Relaxed structures from a DFT study of Fe on Ga's site in GaN (P63mc)

They can include metastable forms and reference structures, such as a clean host or a free molecule. Learned potentials proposed many of the starting structures, and made any amorphous part.

A periodic cell (FeGa77N78, net moment 5 μB), relaxed in HSE06:
156
Lattice="11.1438 -2.7574 5.1846 -1.592 -8.2721 10.3692 6.3679 -5.5148 -10.3692" pbc="T T T"
N 7.96 -6.435 -8.415
Ga 6.368 -7.353 -7.778
N 6.368 -7.352 -5.823
N 9.551 -7.353 -5.823
N 12.731 -7.353 -5.823
N 4.775 -4.597 -5.821
Ga 6.369 -9.191 -5.187
Ga 4.776 -6.435 -5.184
Ga 7.96 -6.435 -5.185
Ga 11.141 -6.434 -5.185
N 6.37 -9.191 -3.232
N 9.552 -9.191 -3.231
N 12.736 -9.192 -3.231
N 15.919 -9.193 -3.231
N 4.776 -6.435 -3.23
N 7.96 -6.434 -3.23
N 11.143 -6.434 -3.231
N 3.184 -3.677 -3.23
N 6.368 -3.677 -3.232
Ga 4.776 -10.107 -2.597
Ga 7.96 -10.11 -2.593
Ga 11.144 -10.11 -2.593
Ga 14.327 -10.111 -2.593
Ga 6.368 -7.353 -2.592
Ga 9.552 -7.353 -2.593
Ga 12.735 -7.353 -2.593
Ga 15.917 -7.355 -2.592
Ga 4.776 -4.596 -2.593
Ga 7.96 -4.595 -2.594
N 6.385 -12.877 -0.644
N 4.776 -10.091 -0.644
N 7.962 -10.11 -0.639
N 11.145 -10.11 -0.639
N 14.328 -10.11 -0.639
N 9.553 -7.352 -0.638
N 12.736 -7.353 -0.638
N 3.182 -7.349 -0.638
N 6.371 -7.349 -0.638
N 4.778 -4.597 -0.639
N 7.961 -4.594 -0.639
N 11.145 -4.596 -0.639
N 3.187 -1.842 -0.638
Fe 4.776 -11.949 -0.004
Ga 7.966 -11.948 0
Ga 11.147 -11.948 0
Ga 14.328 -11.949 -0.002
Ga 6.372 -9.187 0
Ga 9.553 -9.191 -0.001
Ga 12.736 -9.191 0
Ga 4.777 -6.435 -0.001
Ga 7.962 -6.432 0
Ga 11.144 -6.434 -0.001
Ga 14.327 -6.434 0
Ga 3.186 -3.679 -0.001
Ga 6.369 -3.677 -0.001
Ga 9.553 -3.677 -0.002
Ga 1.595 -0.924 0
N 9.551 -14.706 1.953
N 4.776 -11.949 1.965
N 7.961 -11.949 1.954
N 11.144 -11.948 1.954
N 14.326 -11.948 1.952
N 3.183 -9.19 1.954
N 6.368 -9.191 1.954
N 9.552 -9.192 1.954
N 12.735 -9.191 1.954
N 1.591 -6.434 1.954
N 4.776 -6.434 1.954
N 7.96 -6.434 1.954
N 11.144 -6.434 1.954
N 3.184 -3.678 1.954
N 6.368 -3.677 1.954
N 9.552 -3.678 1.952
Ga 6.371 -12.87 2.593
Ga 9.553 -12.868 2.592
Ga 12.736 -12.868 2.591
Ga 4.776 -10.107 2.593
Ga 7.96 -10.11 2.592
Ga 11.144 -10.11 2.592
Ga 14.327 -10.11 2.592
Ga 3.184 -7.352 2.592
Ga 6.368 -7.352 2.592
Ga 9.552 -7.353 2.592
Ga 12.736 -7.353 2.592
Ga 1.592 -4.595 2.591
Ga 4.776 -4.596 2.592
Ga 7.96 -4.596 2.592
Ga 11.144 -4.596 2.591
Ga 3.185 -1.839 2.592
Ga 6.368 -1.838 2.592
N 14.311 -15.634 4.54
N 6.37 -12.868 4.548
N 9.552 -12.867 4.546
N 12.735 -12.867 4.546
N 1.593 -10.11 4.546
N 4.776 -10.109 4.548
N 7.96 -10.11 4.546
N 11.144 -10.11 4.546
N 3.184 -7.353 4.546
N 6.368 -7.354 4.546
N 9.552 -7.353 4.546
N 12.735 -7.352 4.546
N 1.593 -4.595 4.546
N 4.776 -4.596 4.546
N 7.958 -4.599 4.546
N 11.144 -4.596 4.546
Ga 12.73 -14.705 5.184
Ga 4.776 -11.949 5.181
Ga 7.96 -11.949 5.184
Ga 11.143 -11.948 5.184
Ga 14.325 -11.944 5.184
Ga 3.184 -9.191 5.185
Ga 6.368 -9.192 5.185
Ga 9.552 -9.192 5.184
Ga 12.734 -9.19 5.184
Ga 1.593 -6.433 5.183
Ga 4.776 -6.434 5.184
Ga 7.959 -6.436 5.184
Ga 11.144 -6.434 5.184
Ga 3.184 -3.677 5.184
Ga 6.368 -3.677 5.184
Ga 9.55 -3.681 5.184
N 12.734 -14.706 7.139
N 7.96 -11.949 7.139
N 11.144 -11.949 7.138
N 3.183 -9.191 7.139
N 6.368 -9.192 7.139
N 9.552 -9.192 7.138
N 1.593 -6.433 7.137
N 4.776 -6.434 7.138
N 7.96 -6.435 7.139
N 11.144 -6.434 7.138
Ga 9.552 -12.868 7.776
Ga 12.736 -12.868 7.776
Ga 1.592 -10.111 7.777
Ga 4.776 -10.111 7.775
Ga 7.96 -10.11 7.776
Ga 11.144 -10.11 7.776
Ga 0.003 -7.355 7.772
Ga 3.185 -7.353 7.777
Ga 6.368 -7.353 7.776
Ga 9.552 -7.353 7.776
N 4.777 -10.111 9.73
N 7.961 -10.11 9.731
N 11.145 -10.11 9.731
N 3.189 -7.353 9.731
N 6.37 -7.353 9.73
N 9.553 -7.353 9.731
Ga 11.144 -11.949 10.367
Ga 3.185 -9.192 10.368
Ga 6.368 -9.191 10.367
Ga 9.552 -9.191 10.368
N 11.144 -11.951 12.321
N 6.366 -9.191 12.321
N 9.552 -9.192 12.324
Ga 7.957 -10.112 12.957

A periodic cell (FeGa77N78, charge -1, net moment 4 μB), relaxed in HSE06:
156
Lattice="11.1438 -2.7574 5.1846 -1.592 -8.2721 10.3692 6.3679 -5.5148 -10.3692" pbc="T T T"
N 7.96 -6.439 -8.422
Ga 6.368 -7.348 -7.776
N 4.691 -4.629 -5.86
N 6.367 -7.351 -5.823
N 9.565 -7.373 -5.82
N 12.739 -7.356 -5.827
Ga 6.365 -9.182 -5.186
Ga 4.77 -6.415 -5.194
Ga 7.97 -6.431 -5.188
Ga 11.145 -6.434 -5.188
N 6.367 -9.191 -3.231
N 9.554 -9.196 -3.23
N 12.737 -9.192 -3.231
N 15.92 -9.198 -3.242
N 4.773 -6.436 -3.233
N 7.964 -6.441 -3.227
N 11.143 -6.435 -3.232
N 3.182 -3.678 -3.229
N 6.377 -3.683 -3.135
Ga 4.777 -10.11 -2.593
Ga 7.96 -10.11 -2.595
Ga 11.146 -10.113 -2.593
Ga 14.331 -10.109 -2.59
Ga 9.551 -7.354 -2.594
Ga 12.737 -7.35 -2.591
Ga 15.911 -7.355 -2.585
Ga 6.367 -7.346 -2.598
Ga 4.791 -4.591 -2.594
Ga 7.956 -4.594 -2.586
N 6.368 -12.868 -0.64
N 4.779 -10.111 -0.641
N 7.961 -10.11 -0.642
N 11.143 -10.113 -0.639
N 14.32 -10.124 -0.638
N 3.183 -7.353 -0.642
N 6.365 -7.352 -0.64
N 9.546 -7.357 -0.637
N 12.712 -7.352 -0.639
N 4.766 -4.602 -0.624
N 7.97 -4.602 -0.619
N 11.144 -4.595 -0.636
N 3.185 -1.839 -0.639
Ga 11.143 -11.951 -0.002
Ga 14.325 -11.951 -0.002
Ga 4.779 -11.948 0.01
Ga 7.96 -11.948 0
Ga 3.186 -9.191 -0.004
Ga 6.37 -9.189 -0.003
Ga 9.552 -9.193 0
Ga 12.737 -9.189 -0.005
Ga 4.773 -6.435 0.003
Ga 7.957 -6.437 0.003
Ga 11.135 -6.434 0
Ga 14.326 -6.442 -0.006
Ga 3.184 -3.677 0.002
Ga 6.367 -3.678 -0.015
Ga 9.553 -3.677 0.002
Ga 1.594 -0.92 0
N 7.964 -11.947 1.947
N 3.177 -9.187 1.942
N 6.375 -9.189 1.942
N 9.549 -14.705 1.958
N 14.328 -11.95 1.953
N 4.777 -11.949 1.957
N 11.145 -11.949 1.952
N 9.553 -9.192 1.955
N 12.735 -9.192 1.952
N 1.59 -6.432 1.954
N 4.775 -6.439 1.958
N 7.96 -6.436 1.958
N 11.141 -6.434 1.956
N 3.183 -3.678 1.958
N 6.367 -3.678 1.95
N 9.554 -3.675 1.958
Ga 6.373 -12.87 2.613
Ga 9.55 -12.866 2.597
Ga 12.736 -12.867 2.59
Ga 4.776 -10.101 2.601
Ga 7.957 -10.113 2.594
Ga 11.145 -10.111 2.591
Ga 14.331 -10.107 2.587
Ga 3.182 -7.356 2.596
Ga 6.368 -7.358 2.597
Ga 9.551 -7.354 2.594
Ga 12.739 -7.351 2.59
Ga 1.591 -4.594 2.594
Ga 4.777 -4.598 2.59
Ga 7.959 -4.596 2.588
Ga 11.146 -4.596 2.591
Ga 3.181 -1.838 2.598
Ga 6.366 -1.84 2.588
N 14.332 -15.623 4.545
N 6.455 -12.917 4.529
N 9.578 -12.868 4.548
N 12.743 -12.867 4.541
N 1.587 -10.107 4.546
N 7.962 -10.11 4.547
N 11.146 -10.109 4.547
N 4.765 -10.02 4.51
N 9.555 -7.352 4.548
N 12.734 -7.352 4.547
N 3.17 -7.334 4.548
N 6.379 -7.342 4.549
N 1.587 -4.591 4.548
N 4.781 -4.601 4.546
N 7.964 -4.592 4.543
N 11.146 -4.596 4.543
Ga 12.736 -14.705 5.18
Fe 4.782 -11.953 5.175
Ga 7.964 -11.96 5.182
Ga 11.154 -11.949 5.186
Ga 3.191 -9.187 5.179
Ga 6.352 -9.197 5.177
Ga 9.548 -9.194 5.184
Ga 12.737 -9.19 5.184
Ga 1.586 -6.428 5.185
Ga 4.777 -6.44 5.18
Ga 7.962 -6.43 5.185
Ga 11.145 -6.433 5.185
Ga 3.189 -3.684 5.184
Ga 6.37 -3.677 5.183
Ga 9.555 -3.676 5.181
N 12.728 -14.702 7.125
N 7.967 -11.951 7.144
N 11.146 -11.947 7.14
N 3.184 -9.19 7.141
N 6.369 -9.191 7.139
N 9.551 -9.191 7.14
N 1.59 -6.433 7.14
N 4.776 -6.436 7.138
N 7.96 -6.434 7.139
N 11.143 -6.434 7.139
Ga 9.553 -12.868 7.776
Ga 12.739 -12.869 7.778
Ga 1.598 -10.114 7.772
Ga 4.779 -10.128 7.775
Ga 7.955 -10.114 7.772
Ga 11.143 -10.11 7.776
Ga 0 -7.354 7.777
Ga 3.184 -7.358 7.774
Ga 6.368 -7.358 7.773
Ga 9.551 -7.353 7.776
N 4.774 -10.101 9.746
N 7.958 -10.11 9.732
N 11.14 -10.109 9.731
N 3.183 -7.352 9.73
N 6.366 -7.356 9.731
N 9.551 -7.354 9.731
Ga 11.146 -11.95 10.367
Ga 3.183 -9.19 10.371
Ga 6.365 -9.193 10.37
Ga 9.549 -9.192 10.367
N 11.144 -11.949 12.323
N 6.369 -9.192 12.326
N 9.552 -9.191 12.322
Ga 7.961 -10.109 12.963

A periodic cell (FeGa77N78, charge -1, net moment 4 μB), relaxed in HSE06:
156
Lattice="11.1438 -2.7574 5.1846 -1.592 -8.2721 10.3692 6.3679 -5.5148 -10.3692" pbc="T T T"
N 7.961 -6.435 -8.414
Ga 6.367 -7.346 -7.782
N 6.366 -7.352 -5.824
N 9.548 -7.355 -5.824
N 12.719 -7.353 -5.824
N 4.766 -4.602 -5.809
Ga 6.369 -9.189 -5.185
Ga 4.774 -6.435 -5.182
Ga 7.958 -6.435 -5.184
Ga 11.139 -6.435 -5.188
N 6.373 -9.19 -3.238
N 9.553 -9.192 -3.231
N 12.735 -9.192 -3.233
N 15.917 -9.192 -3.23
N 4.776 -6.439 -3.227
N 7.96 -6.436 -3.229
N 11.142 -6.435 -3.232
N 3.183 -3.679 -3.228
N 6.367 -3.678 -3.235
Ga 4.777 -10.106 -2.572
Ga 7.957 -10.113 -2.592
Ga 11.145 -10.111 -2.594
Ga 14.331 -10.108 -2.596
Ga 6.369 -7.357 -2.587
Ga 9.551 -7.354 -2.592
Ga 12.739 -7.352 -2.597
Ga 15.931 -7.342 -2.595
Ga 4.777 -4.598 -2.595
Ga 7.959 -4.595 -2.598
N 6.442 -12.923 -0.675
N 4.778 -10.013 -0.656
N 7.963 -10.111 -0.639
N 11.147 -10.109 -0.639
N 14.327 -10.112 -0.64
N 9.555 -7.353 -0.638
N 12.735 -7.353 -0.64
N 3.172 -7.333 -0.636
N 6.382 -7.335 -0.636
N 4.781 -4.599 -0.639
N 7.965 -4.59 -0.643
N 11.146 -4.598 -0.645
N 3.195 -1.859 -0.637
Ga 7.949 -11.963 -0.009
Fe 4.776 -11.943 -0.01
Ga 11.15 -11.949 0
Ga 14.331 -11.949 0
Ga 3.192 -9.186 -0.005
Ga 6.362 -9.186 -0.003
Ga 9.549 -9.195 -0.002
Ga 12.737 -9.191 -0.001
Ga 4.778 -6.438 -0.004
Ga 7.965 -6.427 0
Ga 11.145 -6.434 -0.001
Ga 14.328 -6.435 0.001
Ga 3.188 -3.684 -0.002
Ga 6.37 -3.676 -0.003
Ga 1.599 -0.916 -0.006
N 14.325 -11.947 1.947
N 9.553 -3.685 1.94
N 9.551 -14.707 1.951
N 7.962 -11.95 1.953
N 4.775 -11.938 2.048
N 11.146 -11.949 1.955
N 3.181 -9.184 1.957
N 6.37 -9.186 1.958
N 9.552 -9.192 1.954
N 12.735 -9.191 1.953
N 1.589 -6.431 1.955
N 4.777 -6.433 1.954
N 7.962 -6.433 1.954
N 11.144 -6.437 1.953
N 3.185 -3.679 1.954
N 6.37 -3.677 1.953
Ga 6.355 -12.857 2.589
Ga 9.549 -12.867 2.588
Ga 12.74 -12.87 2.592
Ga 4.775 -10.115 2.598
Ga 7.955 -10.114 2.587
Ga 11.144 -10.112 2.591
Ga 14.327 -10.114 2.597
Ga 3.183 -7.353 2.589
Ga 6.369 -7.354 2.591
Ga 9.552 -7.354 2.591
Ga 12.735 -7.353 2.593
Ga 1.591 -4.592 2.59
Ga 4.778 -4.596 2.591
Ga 7.964 -4.594 2.594
Ga 11.144 -4.593 2.591
Ga 3.18 -1.836 2.589
Ga 6.369 -1.836 2.592
N 14.256 -15.68 4.508
N 9.552 -12.868 4.545
N 12.736 -12.868 4.545
N 1.594 -10.112 4.543
N 7.959 -10.112 4.546
N 11.142 -10.112 4.546
N 3.183 -7.351 4.544
N 6.365 -7.357 4.547
N 9.551 -7.357 4.546
N 12.732 -7.351 4.547
N 1.592 -4.594 4.542
N 4.774 -4.597 4.546
N 7.95 -4.616 4.546
N 11.143 -4.601 4.544
N 6.376 -12.873 4.56
N 4.774 -10.099 4.564
Ga 12.747 -14.72 5.174
Ga 7.96 -11.951 5.184
Ga 11.149 -11.954 5.181
Ga 4.775 -11.95 5.168
Ga 3.182 -9.189 5.187
Ga 6.366 -9.193 5.186
Ga 9.55 -9.194 5.182
Ga 12.731 -9.186 5.185
Ga 1.592 -6.432 5.181
Ga 4.775 -6.435 5.183
Ga 7.957 -6.44 5.183
Ga 11.141 -6.429 5.182
Ga 3.183 -3.677 5.183
Ga 6.37 -3.676 5.179
Ga 9.544 -3.672 5.178
N 12.732 -14.707 7.136
N 7.962 -11.947 7.14
N 11.144 -11.949 7.137
N 3.18 -9.19 7.142
N 6.369 -9.191 7.142
N 9.552 -9.191 7.136
N 1.598 -6.43 7.126
N 4.777 -6.434 7.137
N 7.96 -6.436 7.139
N 11.143 -6.433 7.138
Ga 9.554 -12.869 7.773
Ga 12.741 -12.871 7.77
Ga 1.588 -10.111 7.781
Ga 4.774 -10.112 7.772
Ga 7.962 -10.11 7.778
Ga 11.144 -10.111 7.775
Ga 0.008 -7.359 7.784
Ga 3.181 -7.35 7.78
Ga 6.368 -7.352 7.776
Ga 9.553 -7.353 7.776
N 4.778 -10.112 9.726
N 7.964 -10.108 9.729
N 11.144 -10.11 9.728
N 3.203 -7.352 9.732
N 6.373 -7.352 9.727
N 9.555 -7.353 9.728
Ga 11.146 -11.951 10.364
Ga 7.964 -11.948 10.364
Ga 3.183 -9.192 10.364
Ga 6.368 -9.191 10.365
Ga 9.554 -9.19 10.379
N 11.143 -11.958 12.309
N 6.362 -9.188 12.31
N 9.553 -9.191 12.325
Ga 7.953 -10.116 12.968
